Relaxed structures: V7Rh

One point defect at a time was put into V7Rh: V vacancy (next to 2 Rh and 6 V); V-on-Rh antisite. The perfect cell has 32 atoms. Its lattice was held, and the atoms relaxed.

A neutral V vacancy (next to 2 Rh and 6 V) in V7Rh (Im-3m), 32-atom cell, relaxed in r2SCAN:
{"group": "R-3m", "cell": {"a": 8.417, "c": 20.618}, "sites": [["Rh", "6c", 0, 0, 0.1229], ["Rh", "6c", 0, 0, 0.3742], ["V", "3b", 0, 0, 0.5], ["V", "6c", 0, 0, 0.2474], ["V", "9d", 0, 0.5, 0.5], ["V", "9e", 0, 0.5, 0], ["V", "18h", 0.0013, 0.5006, 0.7511], ["V", "18h", 0.002, 0.501, 0.876], ["V", "18h", 0.0088, 0.5044, 0.6252]]}

A neutral V vacancy (next to 2 Rh and 6 V) in V7Rh (Im-3m), 32-atom cell, relaxed in PBEsol:
{"group": "R-3m", "cell": {"a": 8.358, "c": 20.473}, "sites": [["Rh", "6c", 0, 0, 0.1256], ["Rh", "6c", 0, 0, 0.3775], ["V", "3a", 0, 0, 0], ["V", "6c", 0, 0, 0.2525], ["V", "9d", 0, 0.5, 0.5], ["V", "9e", 0, 0.5, 0], ["V", "18h", 0.0011, 0.5005, 0.2507], ["V", "18h", 0.0019, 0.501, 0.3757], ["V", "18h", 0.0069, 0.5035, 0.1251]]}

A neutral V vacancy (next to 2 Rh and 6 V) in V7Rh (Im-3m), 32-atom cell, relaxed in r2SCAN+SOC:
{"group": "R-3m", "cell": {"a": 8.417, "c": 20.617}, "sites": [["Rh", "6c", 0, 0, 0.1229], ["Rh", "6c", 0, 0, 0.3742], ["V", "3b", 0, 0, 0.5], ["V", "6c", 0, 0, 0.2474], ["V", "9d", 0, 0.5, 0.5], ["V", "9e", 0, 0.5, 0], ["V", "18h", 0.0014, 0.5007, 0.7511], ["V", "18h", 0.0022, 0.5011, 0.876], ["V", "18h", 0.0088, 0.5044, 0.6252]]}

A neutral V-on-Rh antisite in V7Rh (Im-3m), 32-atom cell, relaxed in r2SCAN:
{"group": "Fm-3m", "cell": {"a": 11.904}, "sites": [["Rh", "4b", 0, 0, 0.5], ["Rh", "8c", 0.25, 0.25, 0.25], ["V", "4a", 0, 0, 0], ["V", "24d", 0, 0.25, 0.25], ["V", "24e", 0, 0, 0.2472], ["V", "32f", 0.1239, 0.1239, 0.1239], ["V", "32f", 0.1254, 0.1254, 0.3746]]}

A neutral V-on-Rh antisite in V7Rh (Im-3m), 32-atom cell, relaxed in PBEsol:
{"group": "Fm-3m", "cell": {"a": 11.82}, "sites": [["Rh", "4b", 0, 0, 0.5], ["Rh", "8c", 0.25, 0.25, 0.25], ["V", "4a", 0, 0, 0], ["V", "24d", 0, 0.25, 0.25], ["V", "24e", 0, 0, 0.2478], ["V", "32f", 0.1239, 0.1239, 0.1239], ["V", "32f", 0.1252, 0.1252, 0.3748]]}

A neutral V-on-Rh antisite in V7Rh (Im-3m), 32-atom cell, relaxed in r2SCAN+SOC:
{"group": "Fm-3m", "cell": {"a": 11.903}, "sites": [["Rh", "4b", 0, 0, 0.5], ["Rh", "8c", 0.25, 0.25, 0.25], ["V", "4a", 0, 0, 0], ["V", "24d", 0, 0.25, 0.25], ["V", "24e", 0, 0, 0.247], ["V", "32f", 0.1238, 0.1238, 0.1238], ["V", "32f", 0.1255, 0.1255, 0.3745]]}
